Relaxed structures from a DFT study of these cases:
- an O vacancy with added F near the interface of amorphous HfO2 on amorphous SiO2
- an O vacancy near the interface of amorphous HfO2 on amorphous SiO2

They can include metastable forms and reference structures, such as a clean host or a free molecule. Learned potentials proposed many of the starting structures, and made any amorphous part.

A periodic cell (FHf40O149Si35, charge +1), relaxed in HSE06:
225
Lattice="11 0 0 0 11 0 0 0 24.3671" pbc="T T T"
O 7.028 3.692 0.075
Hf 8.029 7.367 0.13
Si 7.994 2.386 0.183
Hf 3.294 10.758 0.244
O 0.786 8.7 0.499
O 1.181 3.284 0.566
O 7.037 1.267 0.94
Hf 4.331 7.6 0.902
O 9.304 2.825 1.077
Hf 10.6 4.65 1.14
O 6.241 8.03 1.217
O 1.594 0.258 1.294
Hf 10.8 10.322 1.28
O 9.037 8.731 1.387
O 8.72 5.853 1.491
Hf 7.272 10.098 1.476
O 3.971 0.891 1.883
O 3.424 9.28 1.885
O 9.058 0.154 1.967
Hf 2.216 2.11 2.065
O 0.661 5.889 2.293
O 4.202 3.386 2.514
O 3.449 6.705 2.485
Hf 5.663 1.959 2.679
O 5.834 10.796 2.922
O 0.207 1.543 2.97
O 7.386 3.022 2.976
O 0.212 9.115 2.958
Hf 9.258 1.901 3.082
O 9.827 4.149 3.223
Hf 7.903 4.978 3.194
Hf 1.652 7.642 3.229
O 7.554 9.152 3.293
O 1.62 3.535 3.417
Hf 9.347 8.295 3.401
Hf 3.721 10.47 3.505
O 5.978 5.508 3.633
Hf 3.997 5.071 3.666
O 2.557 1.029 3.934
O 8.187 0.607 4.347
Hf 0.404 5.009 4.317
O 8.345 6.68 4.324
O 10.924 7.116 4.403
O 2.755 8.777 4.487
O 5.363 1.686 4.618
O 2.204 6.004 4.619
Hf 6.681 10.117 4.832
Hf 1.118 2.01 4.969
O 9.987 2.347 5.181
O 4.69 10.181 5.222
O 3.903 3.899 5.346
O 9.285 9.099 5.3
O 7.639 4.439 5.428
O 6.156 8.197 5.457
O 4.492 6.309 5.583
O 0.281 0.197 5.655
Hf 6.555 6.245 5.657
O 1.277 3.89 5.83
O 10.186 5.307 6.014
Hf 9.201 0.385 6.062
Hf 4.138 8.373 6.136
Hf 9.827 7.31 6.198
Hf 4.454 2.183 6.308
Hf 9.07 3.646 6.546
O 2.438 1.64 6.614
Hf 2.764 5.162 6.585
O 7.304 10.679 6.688
O 8.057 6.789 7.059
O 0.456 8.073 7.108
O 8.383 1.858 7.162
Hf 0.83 10.117 7.188
O 2.765 9.665 7.37
O 3.212 6.996 7.511
O 4.878 0.568 7.552
O 5.935 2.881 7.566
O 9.828 10.355 7.744
O 5.081 8.745 7.921
O 3.442 3.688 7.956
O 1.262 5.547 8.039
O 0.059 3.045 8.062
O 5.853 5.735 8.077
Hf 6.778 0.966 8.22
Hf 1.866 2.243 8.492
O 8.851 4.283 8.463
O 0.932 0.454 8.674
Hf 1.655 7.467 8.747
Hf 4.03 10.312 8.937
Hf 7.827 6.055 8.952
Hf 5.188 4.011 9.147
Hf 10.847 4.639 9.231
O 9.824 6.516 9.27
Hf 4.878 7.325 9.339
O 3.353 1.288 9.543
O 8.418 1.126 9.645
O 0.415 8.975 9.591
O 6.081 10.466 9.611
O 3.182 8.451 9.688
Hf 10.117 10.812 9.714
O 6.913 7.599 9.788
O 3.886 5.66 10
O 5.927 2.252 10.075
O 6.92 4.616 10.163
O 1.469 3.606 10.318
O 1.116 6.348 10.513
Hf 8.004 2.905 10.586
O 9.055 9.289 10.633
O 9.871 3.701 10.884
Hf 10.402 7.715 10.902
Hf 7.047 9.339 10.994
O 10.863 0.95 11.093
F 4.034 3.633 11.204
O 5.115 8.3 11.29
O 3.89 10.542 11.284
Hf 4.215 1.55 11.412
Hf 2.5 5.186 11.487
Hf 0.319 2.636 11.886
O 8.965 6.655 11.874
Si 4.177 9.252 12.224
O 7.358 10.864 12.169
O 2.42 1.899 12.346
O 7.865 2.416 12.438
O 0.345 7.899 12.589
O 5.459 1.52 12.902
O 1.033 4.396 12.971
O 3.479 5.924 13.024
O 7.256 8.195 12.973
O 2.915 8.672 13.034
Si 7.03 1.162 13.054
Si 8.389 7.041 13.309
O 5.214 9.711 13.41
Si 1.87 1.431 13.843
O 0.358 1.947 13.76
O 1.956 10.854 13.947
O 7.71 5.833 14.123
Si 0.043 7.625 14.141
Si 6.178 8.658 14.158
O 9.663 4.173 14.277
O 9.438 7.783 14.3
Si 0.249 4.59 14.443
Si 4.328 6.043 14.394
O 5.375 7.3 14.427
Si 2.283 9.36 14.379
O 7.465 0.903 14.581
O 5.058 4.606 14.604
O 0.437 6.169 14.671
O 2.82 2.131 14.912
O 0.943 8.682 14.948
Si 8.401 4.765 15.137
O 7.07 9.377 15.292
O 3.368 9.344 15.565
O 7.223 3.808 15.73
O 0.73 3.899 15.814
O 3.485 6.298 15.766
Si 7.692 10.839 15.752
Si 5.61 3.905 15.967
O 9.241 10.905 16.241
O 4.959 2.45 16.279
Si 3.412 2.001 16.409
O 9.1 5.49 16.393
O 0.324 1.455 16.836
O 3.109 0.528 16.963
O 6.866 0.263 17.061
Si 0.912 2.963 17.117
Si 3.366 9.954 17.06
O 5.082 4.816 17.215
Si 4.222 6.202 17.216
Si 10.034 0.665 17.442
O 2.513 2.946 17.368
O 5.345 7.336 17.462
O 4.796 9.822 17.704
Si 8.944 5.727 17.975
O 2.38 9.087 17.992
O 9.175 1.809 18.231
Si 6.187 10.369 18.198
O 7.641 6.557 18.272
O 3.117 6.49 18.359
O 0.178 3.475 18.471
O 10.218 6.548 18.501
Si 6.455 7.526 18.621
O 7.028 9.039 18.573
O 10.406 10.584 18.588
O 8.732 4.332 18.743
Si 9.705 3.104 19.059
Si 2.609 7.88 19.056
O 5.985 0.275 19.495
O 1.224 7.586 19.758
Si 10.68 7.231 19.88
O 5.904 7.13 20.091
Si 9.913 10.209 20.088
O 3.644 8.38 20.212
O 9.887 8.604 20.215
O 8.442 10.782 20.418
Si 7.032 0.513 20.68
O 9.674 2.877 20.676
O 7.209 2.098 20.811
O 10.458 6.175 21.095
Si 4.719 7.557 21.102
O 10.941 10.897 21.141
Si 8.361 2.863 21.632
O 3.935 6.28 21.709
O 7.809 4.328 22.009
O 6.348 10.957 22.019
O 5.396 8.492 22.263
Si 0.448 0.338 22.597
O 1.009 1.874 22.587
Si 10.658 6.599 22.646
O 1.033 7.518 22.578
O 5.199 4.225 22.668
O 2.598 4.115 22.792
Si 3.878 5.144 22.875
O 1.748 10.291 22.941
O 8.548 2.064 23.05
Si 6.121 9.735 23.009
Si 6.685 4.628 23.144
O 9.42 7.467 23.144
Si 1.96 2.814 23.52
Si 1.603 8.679 23.502
O 6.775 6.156 23.568
O 10.78 5.368 23.7
O 10.449 0.025 23.794
O 7.488 9.35 23.795
O 3.183 8.619 23.858
O 3.064 1.81 24.158
O 3.936 5.924 24.283
O 5.245 10.286 24.275

A periodic cell (FHf40O149Si35, charge +1), relaxed in HSE06:
225
Lattice="11 0 0 0 11 0 0 0 24.3671" pbc="T T T"
O 3.856 5.842 -0.001
Si 8.024 2.335 0.144
O 7.005 3.617 0.095
Hf 7.987 7.356 0.141
Hf 3.224 10.696 0.246
O 0.774 8.591 0.517
O 1.121 3.272 0.586
O 7.082 1.18 0.866
Hf 4.317 7.565 0.906
O 9.327 2.792 1.032
Hf 10.56 4.672 1.115
O 8.69 5.732 1.299
O 6.225 8.062 1.27
Hf 10.768 10.19 1.27
O 1.505 0.219 1.362
O 9.027 8.654 1.475
Hf 7.368 10.081 1.545
O 3.951 0.828 1.848
O 3.458 9.269 1.851
O 9.14 0.181 2.022
Hf 2.23 2.11 2.051
O 4.178 3.289 2.342
O 0.557 5.94 2.336
Hf 5.684 1.902 2.518
O 3.375 6.698 2.462
O 7.408 2.917 2.872
O 5.907 10.815 2.88
Hf 7.77 4.909 2.959
O 0.205 9.1 3.024
O 0.284 1.771 3.075
Hf 9.312 1.948 3.113
O 9.778 4.177 3.188
Hf 1.649 7.635 3.283
O 1.841 3.7 3.386
O 5.832 5.447 3.385
O 7.711 9.305 3.432
Hf 3.804 4.928 3.496
Hf 3.735 10.474 3.489
Hf 9.403 8.27 3.623
O 2.616 1.087 3.941
O 8.207 6.639 3.975
Hf 0.321 5.081 4.34
O 2.814 8.808 4.435
O 8.351 0.676 4.472
O 5.483 1.731 4.508
O 2.207 6.035 4.613
O 10.968 7.128 4.584
Hf 6.768 10.267 4.895
Hf 1.185 2.136 4.975
O 7.46 4.435 5.169
O 4.772 10.257 5.154
O 9.968 2.542 5.293
O 3.946 4.001 5.301
Hf 6.563 6.357 5.321
O 6.246 8.325 5.417
O 9.28 8.852 5.599
O 0.321 0.351 5.651
O 4.57 6.398 5.653
O 1.27 3.986 5.824
O 10.066 5.344 6.005
Hf 4.23 8.45 6.115
Hf 9.3 0.647 6.243
Hf 4.584 2.283 6.153
O 2.588 1.804 6.546
Hf 8.796 3.849 6.461
Hf 2.804 5.302 6.559
Hf 9.856 7.274 6.679
O 7.469 10.775 6.774
O 7.821 6.497 6.987
O 2.959 9.853 6.975
Hf 1.046 10.219 7.098
O 8.411 2.047 7.328
O 0.581 8.259 7.281
O 4.955 0.708 7.429
O 6.002 2.978 7.519
O 3.199 7.1 7.562
O 1.164 5.639 7.895
O 5.058 8.872 7.911
O 10.169 10.695 7.897
O 3.471 3.893 7.975
Hf 6.784 1.029 8.282
O 0.263 2.853 8.283
O 8.985 4.479 8.412
Hf 2.13 2.322 8.465
O 5.573 5.784 8.582
O 1.773 0.3 8.652
Hf 3.872 10.537 8.742
O 9.582 7.059 8.866
Hf 1.66 7.447 8.919
Hf 10.887 4.572 9.137
Hf 7.677 6.124 9.055
Hf 5.232 3.865 9.176
Hf 4.71 7.517 9.348
O 3.046 8.848 9.51
O 3.696 1.707 9.599
O 5.971 10.589 9.558
O 8.473 1.001 9.735
O 6.776 7.767 9.728
O 0.372 8.961 9.918
Hf 10.155 10.752 9.879
O 6.138 2.199 10.084
O 7.032 4.489 10.12
O 3.131 6.398 10.222
O 0.56 6.222 10.272
O 1.54 3.84 10.521
Hf 8.097 2.818 10.639
O 8.958 9.325 10.727
O 9.922 3.696 10.847
Hf 10.212 7.655 10.861
Hf 6.917 9.479 10.895
O 0.091 1.017 10.985
F 4.267 3.893 11.079
O 8.55 6.435 11.323
O 4.985 8.516 11.262
O 3.905 10.825 11.494
Hf 4.263 1.781 11.562
Hf 2.074 5.608 11.722
Hf 0.403 2.726 11.873
O 7.192 10.879 12.234
Si 4.14 9.447 12.286
O 0.76 7.134 12.406
O 2.47 2.077 12.47
O 8.03 2.357 12.503
Si 8.194 6.861 12.838
O 7.104 8.078 12.794
O 2.814 8.817 12.944
O 5.552 1.762 13.023
Si 7.065 1.204 13.131
O 0.826 4.455 13.149
O 3.349 5.993 13.212
O 9.558 7.681 13.267
O 5.156 9.666 13.56
O 0.332 2.017 13.768
Si 1.844 1.53 13.913
O 7.764 5.746 13.887
Si 0.073 7.397 13.853
O 1.898 10.952 13.988
Si 6.207 8.581 14.119
Si 2.107 9.415 14.281
Si 4.275 6.06 14.518
O 5.428 7.235 14.516
O 0.671 8.72 14.508
O 7.517 0.868 14.635
O 9.567 4.088 14.632
Si 0.127 4.554 14.644
O 4.944 4.589 14.696
O 0.131 6.178 14.868
O 2.783 2.16 15.029
O 7.275 9.262 15.131
Si 8.268 4.872 15.182
O 3.023 9.22 15.574
Si 7.835 10.717 15.696
O 7.132 3.889 15.769
O 3.509 6.349 15.928
O 0.773 3.938 15.978
Si 5.529 3.867 16.03
O 9.397 10.816 16.142
O 4.988 2.364 16.308
O 8.682 5.912 16.352
Si 3.44 1.936 16.485
O 0.406 1.417 16.824
O 3.179 0.444 16.987
Si 3.378 9.86 17.007
O 7.07 0.028 17.064
Si 0.977 2.906 17.215
O 4.967 4.682 17.322
O 4.926 9.658 17.31
Si 10.109 0.602 17.384
Si 4.242 6.135 17.364
O 2.571 2.861 17.488
O 5.49 7.125 17.612
Si 8.911 5.79 17.951
O 9.203 1.73 18.136
O 2.518 9.092 18.119
Si 6.189 10.21 18.108
O 8.822 4.246 18.363
O 10.271 6.518 18.413
O 3.17 6.486 18.517
O 10.471 10.539 18.549
O 0.235 3.338 18.584
O 6.944 8.927 18.729
O 7.756 6.48 18.782
Si 6.474 7.393 18.857
Si 9.682 3.043 18.961
Si 2.631 7.878 19.18
O 5.896 0.205 19.335
Si 10.648 7.216 19.826
O 1.188 7.611 19.76
Si 9.883 10.185 20.023
O 9.822 8.578 20.135
O 8.412 10.808 20.237
O 5.814 7.022 20.273
O 3.61 8.373 20.385
Si 6.952 0.426 20.537
O 9.483 2.909 20.567
O 7.061 2.008 20.79
O 10.396 6.165 21.04
O 10.858 10.848 21.141
Si 4.645 7.49 21.27
Si 8.214 2.821 21.57
O 3.813 6.221 21.811
O 6.336 10.731 21.836
O 7.654 4.275 21.987
O 5.373 8.355 22.447
O 0.949 7.513 22.532
Si 0.361 0.266 22.608
O 0.901 1.811 22.619
Si 10.59 6.573 22.601
O 2.51 4.048 22.809
O 5.112 4.163 22.756
O 8.514 2.043 22.982
Si 3.784 5.07 22.957
Si 6.087 9.704 23.015
O 1.674 10.234 22.961
O 9.339 7.426 23.112
Si 6.606 4.579 23.192
Si 1.856 2.761 23.541
Si 1.56 8.611 23.499
O 6.701 6.1 23.649
O 10.772 5.352 23.65
O 10.363 10.912 23.795
O 3.136 8.546 23.853
O 7.446 9.377 23.851
O 5.128 10.38 24.123
O 2.957 1.765 24.194

A periodic cell (FHf40O150Si35, charge +1), relaxed in r2SCAN:
226
Lattice="11 0 0 0 11 0 0 0 24.3671" pbc="T T T"
O 7.037 3.693 0.077
Hf 8.041 7.341 0.143
Si 7.989 2.373 0.18
Hf 3.322 10.754 0.214
O 1.205 3.261 0.567
O 0.828 8.723 0.591
O 7.017 1.257 0.918
Hf 4.337 7.588 0.877
O 9.301 2.788 1.09
Hf 10.598 4.599 1.139
O 6.247 8.012 1.191
O 1.646 0.261 1.279
O 9.056 8.72 1.375
Hf 7.252 10.08 1.417
Hf 10.819 10.398 1.381
O 8.722 5.844 1.522
O 3.988 0.889 1.873
O 3.454 9.276 1.858
O 8.99 0.125 1.991
Hf 2.233 2.094 2.061
O 0.665 5.838 2.273
O 4.157 3.38 2.518
O 3.451 6.695 2.459
Hf 5.643 1.96 2.69
O 0.136 1.355 2.929
O 5.835 10.774 2.903
O 7.366 3.013 2.986
O 0.199 9.127 3.007
Hf 9.22 1.867 3.095
O 9.813 4.095 3.239
Hf 7.91 4.967 3.235
Hf 1.631 7.613 3.189
O 7.506 9.061 3.231
O 1.5 3.423 3.415
Hf 9.341 8.267 3.372
Hf 3.708 10.445 3.488
Hf 4.017 5.091 3.667
O 5.988 5.499 3.651
O 2.529 0.988 3.921
Hf 0.39 4.956 4.319
O 8.132 0.558 4.37
O 8.356 6.668 4.357
O 10.905 7.077 4.364
O 2.77 8.733 4.44
O 5.337 1.692 4.62
O 2.187 5.962 4.571
Hf 6.672 10.042 4.719
Hf 1.119 1.936 5.005
O 9.979 2.258 5.193
O 4.698 10.174 5.198
O 3.883 3.882 5.321
O 9.244 9.123 5.277
O 7.654 4.421 5.47
O 6.145 8.162 5.451
O 4.47 6.29 5.565
Hf 6.53 6.202 5.724
O 0.295 0.128 5.784
O 1.269 3.844 5.823
Hf 9.256 0.298 6.019
O 10.168 5.261 6.022
Hf 4.116 8.37 6.106
Hf 9.809 7.261 6.161
Hf 4.456 2.204 6.338
O 2.45 1.645 6.623
Hf 9.082 3.581 6.61
Hf 2.743 5.152 6.566
F 7.298 10.52 6.62
O 8.249 1.766 7.057
O 8.05 6.823 7.058
O 0.418 7.986 7.103
O 2.699 9.759 7.294
O 3.116 7.042 7.405
Hf 0.718 10.01 7.391
O 5.01 0.578 7.58
O 5.885 3.014 7.567
O 9.68 10.381 7.804
O 3.397 3.714 7.944
O 5.034 8.82 7.906
O 10.931 3.049 7.994
O 1.243 5.471 8.023
O 5.823 5.843 8.044
Hf 6.767 1.232 8.366
Hf 1.784 2.275 8.483
O 8.747 4.258 8.507
O 0.819 0.498 8.76
Hf 1.667 7.362 8.782
Hf 7.795 6.099 8.944
Hf 3.859 10.35 8.873
Hf 5.074 4.104 9.223
Hf 10.801 4.644 9.244
O 7.08 10.259 9.171
O 9.791 6.506 9.276
Hf 4.902 7.424 9.354
O 3.308 1.3 9.46
O 0.443 8.926 9.48
O 3.156 8.498 9.644
O 8.514 1.448 9.667
O 6.937 7.629 9.834
Hf 9.939 10.956 9.787
O 3.787 5.819 9.893
O 5.806 10.491 9.906
O 6.003 2.293 10.009
O 6.817 4.758 10.221
O 1.365 3.525 10.254
O 1.083 6.265 10.499
Hf 7.97 3.124 10.682
O 9.149 9.316 10.748
Hf 10.452 7.723 10.9
O 3.979 3.646 10.986
O 9.857 3.804 10.957
Hf 7.114 9.31 11.101
O 10.808 0.914 11.213
O 3.802 10.567 11.247
O 5.103 8.288 11.31
Hf 4.134 1.656 11.367
Hf 2.591 5.073 11.456
Hf 0.27 2.643 11.921
O 9.014 6.68 11.905
O 7.455 10.963 12.105
Si 4.176 9.301 12.188
O 2.359 1.894 12.339
O 7.802 2.534 12.508
O 0.401 7.938 12.581
O 5.425 1.522 12.819
Si 7.002 1.21 13.024
O 1.077 4.366 12.968
O 3.504 5.921 12.977
O 7.31 8.226 13.009
O 2.963 8.694 13.056
Si 8.45 7.068 13.347
O 5.282 9.762 13.334
O 0.335 1.948 13.8
Si 1.855 1.442 13.858
O 1.982 10.87 14.004
Si 0.107 7.641 14.135
O 9.686 4.186 14.239
O 7.745 5.874 14.165
Si 6.174 8.687 14.155
O 9.502 7.819 14.326
Si 0.281 4.591 14.424
Si 4.335 6.056 14.352
O 5.369 7.328 14.388
Si 2.34 9.372 14.403
O 7.391 0.911 14.562
O 5.088 4.63 14.578
O 0.479 6.17 14.642
O 2.822 2.184 14.892
O 1.012 8.671 14.975
Si 8.436 4.761 15.134
O 7.04 9.395 15.316
O 3.45 9.35 15.575
O 7.243 3.815 15.724
O 3.478 6.311 15.72
O 0.733 3.91 15.812
Si 7.644 10.876 15.755
Si 5.625 3.932 15.95
O 4.964 2.481 16.266
O 9.193 10.948 16.254
Si 3.414 2.031 16.39
O 9.171 5.435 16.402
O 3.113 0.546 16.921
O 0.309 1.467 16.852
O 6.801 0.305 17.055
Si 0.907 2.978 17.118
Si 3.37 9.973 17.067
O 5.092 4.857 17.19
Si 4.213 6.235 17.175
O 2.511 2.956 17.37
O 5.322 7.391 17.411
Si 10.007 0.689 17.457
O 4.755 9.852 17.808
Si 8.946 5.738 17.966
O 2.347 9.105 17.966
O 9.15 1.841 18.244
O 7.628 6.585 18.153
Si 6.172 10.402 18.218
O 3.103 6.512 18.321
O 0.165 3.509 18.464
O 10.207 6.574 18.507
O 7.034 9.069 18.547
Si 6.453 7.553 18.562
O 10.378 10.604 18.607
O 8.714 4.372 18.788
Si 2.597 7.899 19.033
Si 9.697 3.135 19.069
O 5.989 0.308 19.517
O 1.224 7.607 19.767
Si 10.68 7.24 19.89
O 5.909 7.131 20.034
Si 9.897 10.214 20.111
O 3.647 8.388 20.183
O 9.874 8.606 20.237
O 8.428 10.787 20.447
Si 7.031 0.544 20.704
O 9.698 2.89 20.685
O 7.22 2.13 20.821
O 10.479 6.166 21.097
Si 4.729 7.557 21.06
O 10.913 10.89 21.185
Si 8.385 2.881 21.641
O 3.952 6.276 21.677
O 7.838 4.349 22.025
O 6.34 10.993 22.047
O 5.412 8.498 22.218
Si 0.425 0.331 22.641
O 0.99 1.867 22.603
O 1.027 7.499 22.643
O 5.209 4.217 22.652
Si 10.658 6.57 22.656
O 2.596 4.109 22.766
Si 3.883 5.138 22.846
Si 6.139 9.725 22.988
O 1.728 10.283 22.971
O 8.567 2.061 23.05
Si 6.69 4.63 23.145
O 9.415 7.439 23.143
Si 1.976 2.803 23.505
O 6.76 6.161 23.571
Si 1.594 8.674 23.558
O 10.761 5.319 23.698
O 3.197 8.614 23.834
O 7.513 9.332 23.762
O 10.446 0.031 23.866
O 3.102 1.797 24.11
O 3.926 5.915 24.258
O 5.282 10.254 24.288

A periodic cell (FHf40O150Si35, net moment 1 μB), relaxed in r2SCAN:
226
Lattice="11 0 0 0 11 0 0 0 24.3671" pbc="T T T"
O 7.011 3.708 0.052
Hf 8.012 7.375 0.141
Si 7.969 2.394 0.174
Hf 3.287 10.776 0.241
O 0.773 8.723 0.528
O 1.177 3.295 0.604
O 7.008 1.28 0.926
Hf 4.303 7.602 0.92
O 9.282 2.832 1.068
Hf 10.544 4.65 1.152
O 6.215 8.021 1.21
O 1.594 0.281 1.278
Hf 10.79 10.362 1.328
O 9.033 8.739 1.385
O 8.686 5.859 1.499
Hf 7.256 10.12 1.471
O 3.955 0.905 1.886
O 3.412 9.289 1.89
O 9.02 0.169 1.958
Hf 2.204 2.114 2.093
O 0.624 5.866 2.316
O 4.127 3.39 2.531
O 3.411 6.712 2.5
Hf 5.632 1.979 2.713
O 0.176 1.51 2.926
O 5.824 10.819 2.927
O 7.357 3.035 2.977
O 0.197 9.135 2.982
Hf 9.227 1.913 3.092
O 9.792 4.144 3.226
Hf 7.857 5.002 3.24
Hf 1.637 7.662 3.266
O 7.523 9.136 3.271
Hf 9.319 8.286 3.401
O 1.567 3.497 3.548
Hf 3.724 10.466 3.511
Hf 3.972 5.086 3.7
O 5.939 5.508 3.657
O 2.517 0.993 3.918
O 8.172 0.612 4.324
Hf 0.334 5.029 4.327
O 8.35 6.678 4.33
O 10.915 7.133 4.415
O 2.749 8.785 4.499
O 5.328 1.736 4.638
O 2.164 5.982 4.644
Hf 6.683 10.098 4.836
Hf 1.094 1.927 4.994
O 9.989 2.346 5.17
O 4.698 10.2 5.223
O 9.235 9.101 5.29
O 3.848 3.909 5.358
O 7.623 4.451 5.449
O 6.161 8.186 5.486
O 0.27 0.134 5.576
O 4.454 6.336 5.597
Hf 6.525 6.23 5.781
O 1.263 3.87 5.884
O 10.171 5.313 6.013
Hf 9.184 0.366 6.061
Hf 9.84 7.344 6.225
Hf 4.152 8.426 6.193
Hf 4.474 2.209 6.391
O 2.419 1.623 6.607
Hf 9.055 3.62 6.588
Hf 2.828 5.237 6.64
O 7.281 10.699 6.653
O 8.074 6.839 7.07
O 0.485 8.105 7.094
O 8.392 1.835 7.171
Hf 0.862 10.156 7.177
O 2.79 9.701 7.346
O 4.879 0.569 7.558
O 5.939 2.882 7.629
O 3.239 7.048 7.554
O 9.893 10.364 7.683
O 0.066 3.17 7.791
O 3.433 3.711 7.941
O 1.249 5.583 7.949
O 5.872 5.808 8
O 5.108 8.818 7.955
Hf 6.777 0.903 8.304
Hf 1.846 2.249 8.512
O 8.841 4.292 8.484
O 0.884 0.501 8.672
Hf 1.64 7.476 8.783
Hf 7.806 6.088 8.962
Hf 3.956 10.375 9.014
F 7.983 9.948 9.082
Hf 10.841 4.7 9.209
O 9.822 6.553 9.234
Hf 5.125 4.017 9.273
Hf 4.88 7.401 9.36
O 3.331 1.323 9.499
O 0.381 8.954 9.59
O 8.444 1.294 9.665
O 3.146 8.503 9.699
Hf 9.987 10.722 9.725
O 6.916 7.597 9.847
O 5.832 10.652 9.786
O 3.86 5.772 9.956
O 5.961 2.281 10.108
O 1.372 3.53 10.197
O 6.87 4.695 10.171
O 1.096 6.237 10.422
Hf 7.988 2.989 10.61
O 9.879 3.754 10.864
Hf 7.101 9.42 10.914
O 10.78 0.921 11.049
O 3.959 3.625 11.027
Hf 10.426 7.667 10.955
O 9.219 9.285 11.025
O 5.119 8.423 11.262
O 3.713 10.613 11.339
Hf 4.241 1.649 11.393
Hf 2.594 5.063 11.457
O 8.96 6.57 11.84
Hf 0.278 2.588 11.85
O 7.33 10.921 12.141
Si 4.158 9.338 12.218
O 2.362 1.894 12.311
O 7.871 2.466 12.469
O 0.484 7.666 12.585
O 5.443 1.585 12.933
O 7.265 8.208 12.917
O 1.014 4.353 12.962
O 3.476 5.91 12.999
O 2.947 8.657 13.046
Si 7.014 1.208 13.052
Si 8.382 7.036 13.255
O 5.21 9.766 13.415
O 0.312 1.892 13.735
Si 1.844 1.412 13.805
O 1.97 10.84 13.987
O 7.683 5.855 14.106
Si 0.088 7.534 14.132
Si 6.182 8.674 14.095
O 9.479 7.754 14.217
O 9.637 4.178 14.281
Si 0.242 4.541 14.429
Si 4.329 6.059 14.357
O 5.37 7.318 14.371
Si 2.296 9.332 14.379
O 7.463 0.908 14.575
O 5.063 4.624 14.585
O 0.445 6.105 14.761
O 2.789 2.143 14.874
O 0.946 8.644 14.921
Si 8.379 4.792 15.121
O 7.076 9.356 15.261
O 3.369 9.289 15.585
O 7.219 3.816 15.726
O 3.499 6.321 15.746
Si 7.664 10.825 15.732
O 0.683 3.814 15.804
Si 5.603 3.91 15.943
O 4.96 2.448 16.231
O 9.204 10.865 16.262
Si 3.414 1.995 16.354
O 9.035 5.555 16.387
O 3.158 0.515 16.916
O 0.328 1.379 16.853
O 6.795 0.244 17.023
Si 0.909 2.9 17.107
Si 3.359 9.938 17.058
O 5.059 4.802 17.206
Si 4.252 6.222 17.187
O 2.513 2.91 17.347
O 5.439 7.303 17.402
Si 10.021 0.611 17.452
O 4.761 9.758 17.771
Si 8.946 5.714 17.981
O 2.327 9.128 18.005
O 9.164 1.758 18.246
Si 6.166 10.349 18.188
O 3.172 6.56 18.346
O 7.684 6.547 18.431
O 0.189 3.415 18.473
O 10.25 6.501 18.501
Si 6.472 7.527 18.626
O 7.05 9.041 18.555
O 10.389 10.532 18.605
O 8.74 4.287 18.696
Si 9.707 3.065 19.049
Si 2.597 7.917 19.058
O 5.982 0.261 19.488
O 1.227 7.56 19.764
Si 10.682 7.199 19.884
O 5.84 7.167 20.076
Si 9.897 10.177 20.11
O 3.597 8.437 20.241
O 9.88 8.568 20.237
O 8.424 10.748 20.445
Si 7.021 0.506 20.679
O 9.675 2.869 20.673
O 7.208 2.094 20.786
O 10.46 6.148 21.107
Si 4.676 7.594 21.11
O 10.915 10.889 21.163
Si 8.353 2.863 21.619
O 3.893 6.313 21.719
O 7.795 4.333 21.982
O 6.322 10.983 22.029
O 5.378 8.515 22.269
Si 0.417 0.344 22.622
O 0.967 1.889 22.618
O 5.178 4.25 22.643
O 1.015 7.523 22.6
Si 10.642 6.596 22.656
O 2.566 4.133 22.801
Si 3.853 5.161 22.875
O 8.532 2.065 23.04
Si 6.109 9.753 23.018
O 1.728 10.305 22.954
Si 6.671 4.645 23.12
O 9.4 7.468 23.144
Si 1.94 2.828 23.54
O 6.768 6.177 23.536
Si 1.583 8.691 23.525
O 10.757 5.36 23.708
O 10.419 0.027 23.822
O 7.481 9.363 23.793
O 3.172 8.624 23.859
O 3.067 1.821 24.136
O 3.922 5.924 24.294
O 5.243 10.301 24.295
